Relaxed surfaces of Sr2TiO4 (I4/mmm)

Miller indices refer to the conventional cell with roughly a = 3.9 Å, c = 12.6 Å. A slab's termination, or an adsorbate's site, needn't be the most stable one. Unless it was free, the lattice is the bulk crystal's, which may come from another functional.

A (001) slab (12 O, 6 Sr and 3 Ti atoms), relaxed in r2SCAN with the first 7 atoms held:
21
Lattice="3.8887 0 0 0 3.8887 0 0 0 31.9587" pbc="T T F"
O 1.944 1.944 13.992
Sr 0 0 14.151
O 1.944 0 15.979
O 0 1.944 15.979
Ti 1.944 1.944 15.979
Sr 0 0 17.808
O 1.944 1.944 17.966
O 0 0 7.717
Sr 1.944 1.944 7.886
Ti 0 0 9.661
O 1.944 0 9.671
O 0 1.944 9.671
Sr 1.944 1.944 11.526
O 0 0 11.673
O 0 0 20.286
Sr 1.944 1.944 20.433
Ti 0 0 22.298
O 1.944 0 22.288
O 0 1.944 22.288
Sr 1.944 1.944 24.072
O 0 0 24.241
